Relaxed structures: P4/nmm Bi2OS2(001) on I41/a BaMoO4(001)

2 cells of Bi2OS2(001) on 1 of BaMoO4(001), with [1-10] along [100]; the film is strained by +0.0% and +0.0% in the plane and +0.1% along its normal. The learned potential PET-MAD placed the film on the substrate, for up to three pairs of terminations. DFT then relaxed up to 6 Å on each side of the interface, with the rest of the substrate held and the rest of the film rigid, and the same atoms of each slab alone.

The interface (6 Ba, 16 Bi, 6 Mo, 32 O and 16 S atoms), relaxed in r2SCAN+rVV10:
76
Lattice="5.5882 0 0 0 5.5882 0 0 0 60.48" pbc="T T F"
O 4.354 2.029 7.836
O 1.219 3.564 7.835
Mo 5.584 2.792 8.827
Ba 2.793 5.587 8.772
O 0.779 1.482 9.765
O 4.805 4.098 9.774
O 3.495 1.492 10.936
O 2.093 4.094 10.937
Ba 5.588 0.001 11.916
Mo 2.795 2.794 11.919
O 1.496 2.102 12.91
O 4.093 3.486 12.91
O 4.093 0.692 14.081
O 1.496 4.896 14.081
Mo 2.794 0 15.073
Ba 0 2.794 15.073
O 2.102 1.299 16.066
O 3.486 4.29 16.066
O 4.896 1.299 17.237
O 0.692 4.29 17.237
Mo 0 0 18.23
Ba 2.794 2.794 18.23
O 1.299 0.692 19.222
O 4.29 4.896 19.222
O 4.29 2.102 20.394
O 1.299 3.486 20.394
Mo 0.001 2.793 21.388
Ba 2.795 5.587 21.368
O 0.716 1.499 22.37
O 4.878 4.09 22.37
O 3.608 1.525 23.46
O 1.99 4.066 23.474
Mo 2.802 2.792 24.417
Ba 0.003 0.001 24.552
O 1.605 1.969 25.416
O 4.008 3.602 25.414
S 4.267 1.256 27.718
S 1.367 4.305 27.722
Bi 1.421 1.405 28.193
Bi 4.187 4.149 28.189
S 1.407 1.384 30.696
S 4.193 4.166 30.692
Bi 4.198 1.379 32.051
Bi 1.404 4.173 32.051
O 0.006 2.775 33.305
O 2.8 2.775 33.306
O 0.006 5.569 33.306
O 2.8 5.569 33.305
Bi 1.409 1.38 34.56
Bi 4.203 4.175 34.56
S 4.197 1.377 35.912
S 1.403 4.171 35.912
Bi 4.196 1.377 38.417
Bi 1.402 4.171 38.417
S 1.4 1.378 38.782
S 4.194 4.172 38.782
S 4.2 1.381 41.764
S 1.406 4.175 41.764
Bi 1.407 1.377 42.13
Bi 4.201 4.171 42.13
S 1.404 1.378 44.636
S 4.198 4.172 44.636
Bi 4.198 1.379 45.99
Bi 1.404 4.173 45.99
O 0.006 2.775 47.245
O 2.8 2.775 47.246
O 0.006 5.569 47.246
O 2.8 5.569 47.245
Bi 1.409 1.38 48.5
Bi 4.203 4.175 48.5
S 4.198 1.378 49.83
S 1.404 4.172 49.83
Bi 4.187 1.379 52.317
Bi 1.393 4.173 52.317
S 1.41 1.383 52.654
S 4.204 4.177 52.654

The strained slab of P4/nmm Bi2OS2(001) alone (16 Bi, 8 O and 16 S atoms), relaxed in r2SCAN+rVV10:
40
Lattice="5.5882 0 0 0 5.5882 0 0 0 38.4" pbc="T T F"
S 4.228 1.366 6.818
S 1.433 4.171 6.819
Bi 1.39 1.366 7.159
Bi 4.184 4.168 7.161
S 1.399 1.365 9.647
S 4.195 4.163 9.648
Bi 4.196 1.367 10.979
Bi 1.401 4.162 10.979
O 0.004 2.764 12.233
O 2.798 2.764 12.234
O 0.004 5.558 12.234
O 2.798 5.558 12.233
Bi 1.406 1.369 13.488
Bi 4.2 4.164 13.488
S 4.195 1.366 14.839
S 1.401 4.16 14.839
Bi 4.194 1.366 17.345
Bi 1.4 4.16 17.345
S 1.398 1.367 17.71
S 4.192 4.161 17.71
S 4.198 1.369 20.691
S 1.404 4.164 20.691
Bi 1.405 1.366 21.057
Bi 4.199 4.16 21.057
S 1.402 1.367 23.564
S 4.196 4.161 23.564
Bi 4.196 1.367 24.918
Bi 1.401 4.162 24.918
O 0.004 2.764 26.172
O 2.798 2.764 26.173
O 0.004 5.558 26.173
O 2.798 5.558 26.172
Bi 1.406 1.369 27.427
Bi 4.2 4.164 27.427
S 4.196 1.367 28.757
S 1.402 4.161 28.757
Bi 4.185 1.368 31.245
Bi 1.391 4.162 31.245
S 1.408 1.372 31.582
S 4.202 4.166 31.582
